Relaxed structures: amorphous Si63Y25Al12 oxynitride with 23% N

A learned potential made each cell by melting and quenching, and DFT then relaxed it at 0 K.

A cell of the glass, with its volume free (Al5N14O48Si24Y9), relaxed in r2SCAN+rVV10:
100
Lattice="10.8085 0 0 0 10.8085 0 0 0 10.8085" pbc="T T T"
Y 0.407 10.408 0.049
N 7.126 4.968 0.12
O 1.165 7.618 0.118
Si 5.995 8.788 0.11
Al 5.558 5.931 0.172
N 9.573 6.361 0.245
O 2.63 2.631 0.278
Al 9.333 2.766 0.304
N 0.05 1.83 0.432
N 4.238 4.744 0.534
O 0.945 4.508 0.82
N 7.92 1.693 0.873
N 6.8 10.003 0.938
Y 5.106 1.566 0.956
Si 1.163 2.893 0.977
O 5.547 7.508 1.045
Si 8.485 5.37 1.074
Si 10.673 7.351 1.08
O 9.947 8.781 1.414
O 3.985 10.716 1.508
O 9.16 4.005 1.583
O 1.26 10.326 2.057
Si 4.11 4.481 2.207
O 7.897 6.286 2.307
Al 1.122 5.069 2.473
O 0.429 6.679 2.471
Y 7.913 8.68 2.546
Si 2.814 10.383 2.523
Si 7.904 1.565 2.588
N 4.063 2.877 2.643
O 1.356 3.074 2.74
O 5.436 5.317 2.758
O 2.849 5.421 2.776
O 6.324 1.658 2.908
O 8.381 0.031 3.164
O 2.906 8.976 3.338
Si 6.799 5.869 3.468
O 2.744 0.805 3.629
Si 2.701 2.443 3.563
Y 4.076 7.205 3.76
O 9.407 7.928 3.939
N 8.846 2.285 3.963
O 6.367 7.351 3.952
Y 0.507 9.307 3.979
O 7.527 4.645 4.237
O 10.104 5.037 4.247
Si 8.736 0.656 4.739
Si 8.914 3.849 4.682
Y 5.181 1.597 4.798
Si 10.004 6.67 4.778
N 3.014 2.833 5.144
O 4.059 5.491 5.14
O 10.061 10.682 5.149
O 0.589 7.335 5.291
O 4.66 10.422 5.376
O 7.324 0.617 5.532
O 3.793 8.003 5.817
Si 3.287 4.267 5.857
O 1.875 9.709 5.917
O 9 6.565 6.06
Si 3.481 9.582 6.081
O 6.485 5.597 6.429
N 8.844 3.908 6.475
O 2.022 5.066 6.547
Si 8.02 5.47 6.754
O 5.363 1.736 7.049
Y 4.63 6.476 7.11
O 4.287 4.092 7.199
Y 0.773 8.31 7.266
Y 6.295 10.463 7.375
O 6.213 8.098 7.51
O 8.323 9.85 7.587
O 3.863 9.913 7.685
O 9.473 1.469 7.833
Si 9.646 3.077 7.823
O 0.437 3.427 7.828
Si 5.15 2.972 8.013
Si 1.308 4.792 7.978
Si 9.397 10.705 8.347
N 0.417 6.211 8.434
O 6.562 3.61 8.477
N 8.058 5.966 8.467
O 0.001 9.924 8.474
Si 6.839 7.249 8.712
O 2.719 7.842 8.685
N 2.483 4.897 9.234
O 5.523 6.338 9.229
Si 3.368 9.34 9.151
O 4.369 2.773 9.436
N 9.125 3.78 9.384
Si 7.53 4.48 9.383
Al 9.746 5.771 9.367
O 6.516 0.664 9.51
Al 1.821 6.602 9.676
O 4.764 9.126 9.931
O 2.339 10.229 9.921
O 7.23 8.158 9.978
O 9.024 10.758 9.987
Si 3.352 3.843 10.217
Si 7.566 0.31 10.696

A cell of the glass, with its volume free (Al4N14O46Si23Y10), relaxed in r2SCAN+rVV10:
97
Lattice="10.5368 0 0 0 10.5368 0 0 0 10.5368" pbc="T T T"
O 1.59 7.304 0.068
O 5.075 6.079 0.234
O 1.516 2.211 0.256
Y 3.759 8.003 0.425
O 3.801 3.608 0.676
O 9.668 6.967 0.841
Si 0.301 8.075 0.838
Y 1.556 0.253 0.906
O 7.464 0.979 0.909
Si 8.115 7.462 0.902
N 8.652 3.477 1.533
O 7.291 6.159 1.563
Si 5.649 6.264 1.722
O 3.31 9.683 1.801
N 7.939 8.825 1.879
O 5.76 2.668 2.237
Si 6.723 1.386 2.309
N 5.328 7.824 2.292
N 0.6 8.802 2.321
O 10.483 1.317 2.39
O 2.921 6.767 2.384
Al 4.066 3.355 2.519
N 5.768 0.019 2.621
O 3.244 1.564 2.572
Si 9.44 2.57 2.707
O 5.195 5.05 2.69
Si 6.489 8.967 2.707
Si 4.069 0.167 2.782
O 2.325 4.075 2.798
Y 7.167 4.263 3.291
Si 2.353 5.594 3.322
Y 9.35 10.114 3.267
N 7.95 1.746 3.478
O 0.69 6.17 3.458
Si 0.708 7.949 3.789
N 10.217 3.523 3.896
O 8.629 5.791 3.946
Y 1.596 2.166 4.239
Si 10.081 5.131 4.227
Y 3.949 7.768 4.181
O 3.816 10.147 4.286
O 4.101 3.189 4.395
O 6.837 8.795 4.387
O 9.816 8.301 4.509
O 1.923 8.251 4.742
N 3.108 5.725 4.847
O 10.48 0.675 4.997
Al 7.172 1.86 5.28
Si 3.521 4.237 5.5
Y 8.239 7.237 5.543
O 5.666 0.793 5.637
N 7.004 3.635 5.596
O 6.123 6.295 5.607
O 8.005 0.239 5.736
O 10.384 5.692 5.738
Si 4.088 0.164 5.897
O 2.671 0.987 5.896
Al 6.501 9.722 5.888
O 2.28 3.417 6.205
O 4.667 9.094 6.221
Si 9.568 0.453 6.31
Si 6.212 4.835 6.435
O 4.598 4.474 6.763
O 9.241 1.87 7.074
O 7.078 8.608 7.216
O 9.929 9.724 7.197
Al 2.617 2.064 7.412
Si 10.4 5.632 7.356
Y 4.817 7.216 7.51
O 4.106 0.659 7.645
O 8.854 6.268 7.558
O 10.454 4.098 7.806
O 1.034 1.629 8.061
N 6.404 5.532 8.067
N 0.862 6.7 8.132
Si 10.245 2.537 8.172
Y 0.95 9.058 8.428
O 3.226 3.057 8.831
Si 7.802 6.096 8.832
O 3.393 6.41 8.949
Si 6.925 8.943 8.873
N 5.236 8.899 9.117
Si 4.247 10.337 9.082
O 7.429 10.511 9.067
Y 5.04 4.26 9.448
Si 1.83 6.168 9.375
O 9.526 2.508 9.621
N 2.746 9.834 9.609
N 7.676 7.606 9.708
O 6.976 2.778 9.762
O 8.4 4.95 9.798
O 5.138 0.923 9.979
Si 6.75 1.131 10.013
O 1.634 4.735 10.071
Si 2.464 3.339 10.3
Si 8.478 3.45 10.43
O 0.039 9.348 10.375

A cell of the glass, with its volume free (Al5N14O48Si24Y9), relaxed in r2SCAN+rVV10:
100
Lattice="10.8008 0 0 0 10.8008 0 0 0 10.8008" pbc="T T T"
O 2.64 0.239 0.016
Si 9.198 5.44 0.033
O 6.277 3.773 0.056
O 7.608 5.88 0.125
O 10.231 0.738 0.179
O 2.617 6.246 0.329
O 4.257 2.276 0.435
Si 4.154 6.807 0.419
O 3.939 8.438 0.381
Si 2.415 4.61 0.485
O 9.199 3.868 0.555
O 0.874 4.241 0.712
N 6.905 1.572 1.043
O 6.446 8.184 0.961
Si 3.449 1.048 1.106
O 9.95 6.505 1.119
Si 10.119 8.203 1.074
N 0.86 8.741 1.3
Y 0.307 2.225 1.523
Al 8.07 2.931 1.518
Al 5.096 9.157 1.532
O 4.797 0.141 1.621
O 3.033 4.335 1.983
O 4.621 6.494 1.996
O 8.902 8.769 1.976
Si 6.422 0.601 2.314
Si 7.379 8.376 2.28
N 2.541 1.533 2.438
O 9.14 1.892 2.515
O 7.716 4.087 2.818
Y 0.62 5.613 2.821
N 6.559 9.792 2.852
O 2.229 7.186 3.147
Al 1.147 8.663 3.101
O 4.236 8.734 3.136
Si 3.805 7.156 3.343
O 0.838 3.42 3.381
O 7.301 7.17 3.375
Al 2.74 3.327 3.498
Y 5.913 5.192 3.471
N 6.771 1.427 3.802
O 4.625 3.195 3.829
O 10.664 7.663 3.762
Si 2.593 0.678 3.931
Si 8.591 1.379 4.041
N 1.414 10.244 4.103
O 9.747 5.223 4.193
Al 5.262 9.749 4.225
Si 8.521 4.175 4.272
N 9.279 10.719 4.393
N 4.252 0.465 4.502
Si 5.318 1.899 4.601
N 4.388 6.32 4.647
O 2.34 1.965 4.969
N 8.957 2.735 5.015
O 2.333 4.634 4.982
Y 8.995 7.263 4.975
Si 10.753 10.492 5.041
O 7.359 4.9 5.197
Y 0.481 3.144 5.674
O 5.586 8.966 5.657
Si 3.248 5.768 5.76
O 5.446 2.229 6.193
O 2.279 7.065 6.205
O 0.355 0.876 6.276
O 0.003 9.338 6.295
O 9.958 6.432 6.819
O 7.907 8.38 6.787
Y 3.496 1.247 6.889
Y 7.607 3.336 6.991
Si 6.341 8.713 7.015
O 9.897 3.832 7.362
N 3.87 5.229 7.375
Si 0.59 10.451 7.396
O 2.3 2.909 7.503
O 7.857 1.327 7.611
O 5.677 7.412 7.716
Si 1.824 7.016 7.772
Si 10.352 5.266 7.947
O 2.119 10.521 7.883
N 1.284 5.39 8.036
O 6.096 10.049 7.958
Si 2.6 4.318 8.235
Y 9.436 7.962 8.307
Si 4.545 6.491 8.372
O 6.878 4.721 8.498
O 0.845 8.102 8.453
Si 6.977 0.474 8.596
O 10.282 10.425 8.581
O 3.194 7.439 8.654
O 5.835 1.463 9.303
N 9.666 5.894 9.319
O 7.933 10.592 9.734
O 2.936 4.047 9.824
Si 6.505 5.151 9.981
N 5.064 6.092 9.974
Si 9.52 10.515 10.043
Y 2.023 9.11 10.193
O 9.656 8.86 10.392
Si 5.792 2.225 10.752

A cell of the glass, with its volume free (Al4N14O48Si24Y10), relaxed in r2SCAN+rVV10:
100
Lattice="10.8199 0 0 0 10.8199 0 0 0 10.8199" pbc="T T T"
N 10.611 3.079 0.095
N 8.527 8.035 0.095
O 5.704 0.939 0.209
Si 7.175 1.635 0.421
Si 5.87 4.223 0.753
Si 7.058 7.37 0.763
N 5.947 6.006 0.879
O 7.081 3.197 1.02
O 3.122 6.494 1.046
Al 9.656 6.657 0.987
O 6.177 8.657 1.109
Y 4.443 10.125 1.243
N 2.238 3.877 1.284
O 0.316 7.916 1.276
Si 0.436 9.596 1.335
Si 0.643 3.356 1.543
O 0.143 5.516 1.466
N 2.021 10.091 1.495
O 8.066 0.86 1.55
Si 4.463 5.983 1.812
Al 1.464 6.602 1.79
O 3.48 1.515 1.92
O 0.836 1.661 1.983
O 8.08 6.84 2.089
Si 3.38 3.143 2.234
N 4.801 4.196 2.202
Si 2.066 0.663 2.429
O 10.167 10.143 2.422
Y 7.961 9.717 2.558
O 10.738 3.594 3.023
O 5.861 10.428 3.041
Y 9.588 1.666 3.08
O 4.437 6.342 3.422
O 3.892 8.766 3.386
O 1.732 6.591 3.518
Si 7.645 6.936 3.701
O 2.846 3.165 3.824
O 6.486 8.078 3.765
O 2.267 0.446 3.987
Si 5.322 9.243 3.963
Al 5.363 4.941 4.075
O 8.918 7.788 4.181
N 7.123 5.469 4.328
Al 3.048 7.489 4.32
O 8.144 2.926 4.375
O 8.374 0.097 4.493
Y 0.935 4.756 4.599
O 5.079 1.704 4.71
O 10.609 1.299 5.043
Si 8.326 4.413 4.974
Si 3.85 2.64 5.067
O 9.719 5.206 5.102
N 4.556 4.152 5.509
O 2.046 8.654 5.537
O 5.163 9.469 5.536
Si 9.521 0.281 5.63
Y 1.665 0.019 5.935
Y 6.707 1.964 6.049
N 3.203 6.546 5.955
O 2.937 1.932 6.245
Y 9.383 7.88 6.209
O 10.354 9.824 6.189
O 7.899 4.038 6.562
Si 3.485 5.006 6.56
N 1.948 4.239 6.72
Si 2.129 7.567 6.747
O 8.678 0.835 6.987
O 0.615 6.887 6.955
N 7.564 8.92 6.963
Si 5.903 9.359 6.969
Si 1.969 2.693 7.415
N 6.186 0.132 7.648
O 0.691 1.719 7.632
O 3.186 10.575 7.68
O 5.651 2.837 7.828
O 9.179 6.093 7.764
Si 7.797 10.417 7.764
O 4.915 8.488 7.914
Si 8.284 4.731 7.985
O 4.197 5.101 8.079
O 2.42 8.106 8.267
Si 10.693 6.528 8.411
Si 3.586 9.251 8.517
Si 5.466 4.203 8.685
O 6.859 5.071 8.659
O 2.794 2.647 8.835
O 9.317 3.755 8.774
O 10.298 8.061 8.845
Y 4.625 1.211 9.045
O 8.769 10.19 9.051
Y 9.982 1.507 9.345
N 0.544 5.445 9.443
O 7.912 1.704 9.82
Si 9.462 8.981 9.911
Y 2.635 4.527 9.961
O 3.95 9.841 9.964
Si 10.098 4.474 10.136
N 4.932 3.834 10.236
O 8.94 5.434 10.716
O 10.557 9.981 10.655

A cell of the glass, with its volume free (Al5N14O46Si23Y9), relaxed in r2SCAN+rVV10:
97
Lattice="10.6197 0 0 0 10.6197 0 0 0 10.6197" pbc="T T T"
O 0.203 3.497 0.103
O 0.379 9.375 0.1
N 8.243 9.638 0.139
O 7.112 5.86 0.258
Y 1.025 7.372 0.253
O 2.583 2.236 0.358
O 5.105 2.933 0.36
O 3.172 8.126 0.441
Al 9.253 3.029 0.771
Si 8.652 5.843 0.81
O 3.672 0.054 0.969
Y 5.082 6.956 0.995
Al 8.162 0.14 1.615
Y 1.714 4.192 1.629
O 3.891 4.839 1.593
Si 2.787 1.188 1.711
O 9.449 1.471 1.699
O 8.851 4.461 1.754
O 8.911 7.162 1.785
Si 4.721 3.496 1.907
O 1.54 6.275 2.094
O 6.483 8.591 2.154
O 6.844 1.053 2.268
N 1.423 0.72 2.489
Si 7.968 8.203 2.577
N 3.633 2.37 2.711
N 6.098 3.633 2.829
O 6.205 6.236 2.763
Si 0.03 1.527 2.891
O 3.817 7.506 2.927
O 8.756 9.656 2.921
O 0.143 3.178 3.086
Si 2.417 6.887 3.339
Si 6.729 2.162 3.422
Si 6.279 5.041 3.814
Al 9.354 3.964 4.048
O 1.374 7.981 4.025
O 8.136 2.545 4.129
O 10.167 0.769 4.247
O 7.915 7.745 4.174
Y 5.507 7.772 4.288
Si 3.876 2.167 4.472
O 10.101 6.092 4.55
N 7.841 5.064 4.574
O 4.882 9.749 4.625
Y 1.476 10.066 4.6
N 5.588 1.791 4.696
N 2.418 5.817 4.677
Al 8.909 10.224 4.696
Si 8.605 6.506 5.03
O 2.948 1.01 5.082
N 5.195 5.378 5.058
Al 0.938 6.686 5.31
Si 5.773 0.204 5.356
O 3.445 3.413 5.428
O 7.356 10.502 5.386
Si 3.642 5.034 5.563
O 9.913 3.651 5.705
O 10.032 9.341 5.741
Y 7.424 3.53 6.293
O 2.515 9.339 6.429
N 8.54 7.261 6.588
O 5.721 7.718 6.649
O 5.131 0.386 6.911
O 0.611 7.32 6.892
Si 9.894 8.254 6.993
O 0.914 1.789 7.074
Si 10.31 2.854 7.08
O 3.227 5.549 7.152
Y 2.68 0.63 7.354
N 8.768 2.247 7.486
Si 7.05 7.144 7.451
Y 3.724 7.931 7.584
O 7.006 5.507 7.655
O 6.042 2.78 7.893
O 0.042 4.094 8.125
Si 5.725 1.233 8.181
O 9.761 8.982 8.425
O 7.132 8.154 8.743
N 7.018 0.444 8.893
O 3.595 3.631 8.906
Si 3.251 5.266 8.861
Si 8.414 1.565 8.953
O 3.186 9.621 8.973
O 4.322 1.253 9.098
Y 6.211 4.583 9.4
N 4.569 6.167 9.367
O 9.742 0.77 9.49
Si 0.256 4.757 9.573
N 1.809 5.464 9.726
Si 6.943 9.492 9.67
Si 9.74 9.8 9.865
Si 3.857 2.511 10.007
O 8.077 2.716 10.124
N 9.853 5.927 10.251
O 5.43 9.23 10.298
Si 3.791 9.485 10.475

A cell of the glass, with its volume free (Al4N14O48Si24Y10), relaxed in r2SCAN+rVV10:
100
Lattice="10.8954 0 0 0 10.8954 0 0 0 10.8954" pbc="T T T"
O 3.242 4.452 0.049
Si 1.013 1.965 0.098
N 7.809 2.398 0.096
O 5.311 6.251 0.43
O 1.753 8.853 0.573
Si 0.444 9.732 0.575
Y 9.398 3.969 0.665
O 7.871 5.802 0.847
Si 2.936 7.812 0.826
O 7.948 10.665 0.861
O 4.279 8.582 1.034
O 5.811 3.911 1.103
Y 5.445 10.339 1.106
Si 6.378 5.461 1.323
Si 6.866 2.62 1.439
Y 9.534 7.21 1.544
O 3.38 0.503 1.556
O 1.386 2.542 1.617
Y 3.689 2.818 1.591
O 9.855 1.6 2.029
O 2.43 6.751 1.972
O 10.532 9.628 1.957
Al 9.213 10.876 2.09
N 5.874 1.53 2.201
O 10.2 5.299 2.232
O 7.835 3.47 2.552
Al 0.336 2.027 2.969
O 6.331 5.596 2.979
Si 2.947 0.335 3.109
N 5.858 9.289 3.228
O 3.388 4.699 3.46
Si 2.811 6.251 3.48
O 1.41 0.816 3.58
N 8.622 10.162 3.613
O 9.497 7.453 3.705
Si 7.033 4.231 3.765
Si 5.552 1.632 3.907
O 4.081 7.224 3.919
N 3.013 9.773 3.901
N 3.856 1.534 3.993
Si 4.389 8.89 3.996
O 10.659 3.107 4.242
Si 7.038 9.983 4.22
Y 10.288 5.411 4.387
N 5.854 3.259 4.468
O 1.511 6.383 4.469
Si 9.199 8.837 4.495
O 7.951 5.031 4.814
N 6.559 0.608 4.893
Al 4.164 3.967 4.953
Y 6.276 6.876 5.094
O 7.665 8.663 5.196
O 10.446 9.171 5.513
O 4.975 8.803 5.604
Y 2.335 0.579 5.752
Si 10.242 2.588 5.776
O 2.793 3.182 5.841
O 0.059 1.118 5.969
N 8.589 2.535 6.044
N 4.919 5.231 6.131
Si 7.598 1.158 6.187
O 10.006 6.49 6.374
Y 1.12 7.597 6.501
O 0.277 3.768 6.56
Al 10.104 10.57 6.557
O 8.419 10.761 6.635
O 2.59 9.312 6.651
Si 1.883 4.032 6.873
O 7.295 6.421 6.917
Y 7.059 4.084 6.968
Si 4.142 9.037 7.006
N 2.325 5.63 7.241
O 6.543 1.602 7.413
Si 4.034 5.928 7.394
Si 8.806 6.294 7.491
O 4.246 7.561 7.682
O 4.818 10.355 7.693
O 2.2 0.895 7.85
O 10.829 10.141 8.045
O 8.766 4.799 8.124
O 2.151 3.417 8.396
Si 5.533 0.753 8.453
O 4.451 1.987 8.632
O 0.768 7.256 8.636
O 9.005 7.46 8.617
Si 2.848 1.97 8.782
O 4.62 5.338 8.858
O 8.905 0.506 9.358
Si 10.345 7.556 9.501
Si 10.25 10.534 9.477
Y 1.373 5.235 9.612
N 6.18 0.298 9.914
O 2.997 6.853 10.345
Si 7.708 0.787 10.445
O 2.547 1.912 10.386
O 0.21 3.245 10.359
Si 4.153 5.656 10.374
N 10.219 9.009 10.357
O 10.46 6.287 10.589
N 0.391 0.378 10.701
